Relaxed surfaces of V3B4 (Immm)

Miller indices refer to the conventional cell with roughly a = 3.0 Å, b = 3.0 Å, c = 13.2 Å. A slab's termination, or an adsorbate's site, needn't be the most stable one. Unless it was free, the lattice is the bulk crystal's, which may come from another functional.

A (112) slab with B2V beyond the crystal's formula (B46V34), relaxed in r2SCAN:
80
Lattice="4.238 0 0 -0.0796 13.8189 0 0 0 25.5571" pbc="T T F"
B 1.04 8.377 7.344
B 0.028 5.438 7.512
B -0.024 12.388 7.514
V 3.116 8.939 7.593
B -0.033 7.098 7.781
V 2.08 6.333 7.876
V 2.04 13.136 7.897
B 0.05 0.156 7.993
V 1.01 10.502 8.041
B 3.122 11.171 8.008
V 1.036 3.644 8.055
B 3.173 4.332 8.142
B 3.214 0.8 9.146
B 3.206 7.642 9.307
V 1.104 1.362 9.517
B 2.148 4.813 9.481
V 1.064 8.296 9.536
B 2.121 11.696 9.482
V 0.021 5.64 9.782
V -0.013 12.506 9.795
V 3.237 2.963 9.948
B 2.149 6.451 10.041
V 3.189 9.857 9.997
B 2.131 13.348 10.018
B 1.117 3.58 10.189
B 1.074 10.494 10.221
B 1.157 0.095 11.3
B 1.117 7.002 11.345
V 3.28 0.719 11.503
B 0.072 4.144 11.487
B 0.039 11.047 11.517
V 3.23 7.636 11.55
V 2.195 4.964 11.775
V 2.154 11.87 11.775
V 1.155 2.301 11.996
V 1.119 9.205 12.029
B 0.04 12.696 12.037
B 0.076 5.78 12.051
B 3.274 2.932 12.2
B 3.236 9.829 12.23
B 3.24 13.261 13.327
B 3.282 6.339 13.358
V 1.199 0.066 13.528
B 2.242 3.492 13.506
B 2.198 10.394 13.52
V 1.163 6.971 13.562
V 0.123 4.308 13.782
V 0.084 11.22 13.782
V 3.326 1.635 14.007
B 2.2 12.043 14.041
B 2.246 5.128 14.07
V 3.276 8.553 14.054
B 1.201 2.269 14.212
B 1.161 9.177 14.257
B 1.164 12.597 15.336
B 1.201 5.691 15.368
B 0.169 2.82 15.516
B 0.107 9.742 15.539
V 3.319 6.309 15.609
V 3.287 13.233 15.56
V 2.297 3.632 15.775
V 2.251 10.584 15.762
V 1.254 0.976 16.021
V 1.213 7.909 16.04
B 0.17 4.458 16.076
B 0.117 11.395 16.075
B 3.35 1.629 16.25
B 3.342 8.471 16.411
B 3.383 4.94 17.415
V 1.282 5.627 17.502
B 3.354 11.919 17.549
V 1.229 12.588 17.516
B 2.268 9.116 17.564
V 0.238 2.939 17.681
V 0.198 9.954 17.66
B 2.351 2.174 17.776
V 3.44 0.333 17.964
B 2.29 3.834 18.045
B 2.263 10.702 18.043
B 1.278 0.895 18.213

A (112) slab with B2V2 beyond the crystal's formula (B42V32), relaxed in r2SCAN:
74
Lattice="4.238 0 0 -0.0796 13.8189 0 0 0 25.5571" pbc="T T F"
B 1.026 8.33 7.38
B -0.029 12.354 7.514
V 3.111 8.904 7.618
V 2.086 6.435 7.903
V 2.026 13.11 7.9
B 0.039 0.113 8.003
B -0.008 7.07 7.971
B 3.116 11.146 8.017
V 1.019 10.48 8.058
B 3.208 0.832 9.118
B 2.141 4.812 9.434
B 3.216 7.643 9.355
V 1.095 1.341 9.512
B 2.122 11.692 9.49
V 1.079 8.287 9.564
V 0.016 5.66 9.783
V -0.011 12.504 9.797
V 3.202 2.946 10.018
B 1.079 3.593 10.037
V 3.191 9.855 10.01
B 2.124 13.355 10.01
B 2.154 6.426 10.055
B 1.075 10.491 10.235
B 1.157 0.089 11.3
B 1.12 6.99 11.353
V 3.28 0.733 11.486
B 0.079 4.138 11.456
B 0.037 11.043 11.523
V 3.235 7.633 11.557
V 2.192 4.957 11.763
V 2.152 11.871 11.772
V 1.153 2.313 11.984
B 0.076 5.769 12.036
V 1.113 9.199 12.046
B 0.04 12.695 12.034
B 3.273 2.95 12.208
B 3.237 9.826 12.241
B 3.283 6.321 13.35
B 3.239 13.264 13.316
V 1.205 0.072 13.511
B 2.242 3.502 13.521
B 2.198 10.395 13.523
V 1.165 6.959 13.573
V 0.126 4.314 13.794
V 0.087 11.22 13.785
V 3.321 1.638 14
B 2.201 12.047 14.034
B 2.239 5.133 14.101
V 3.276 8.539 14.071
B 1.198 2.281 14.204
B 1.161 9.183 14.257
B 1.163 12.6 15.322
B 0.164 2.846 15.502
B 1.239 5.678 15.52
V 3.354 6.325 15.539
B 0.114 9.735 15.547
V 3.286 13.235 15.547
V 2.302 3.611 15.774
V 2.25 10.587 15.76
V 1.239 0.985 15.993
V 1.223 7.93 16.045
B 0.177 4.46 16.123
B 0.116 11.398 16.067
B 3.34 1.629 16.203
B 3.348 8.44 16.439
B 3.36 11.944 17.54
V 1.22 12.61 17.499
B 2.326 2.201 17.586
B 2.279 9.158 17.554
V 0.232 2.836 17.654
V 0.212 9.98 17.657
V 3.445 0.367 17.939
B 2.267 10.737 18.043
B 1.292 0.941 18.177
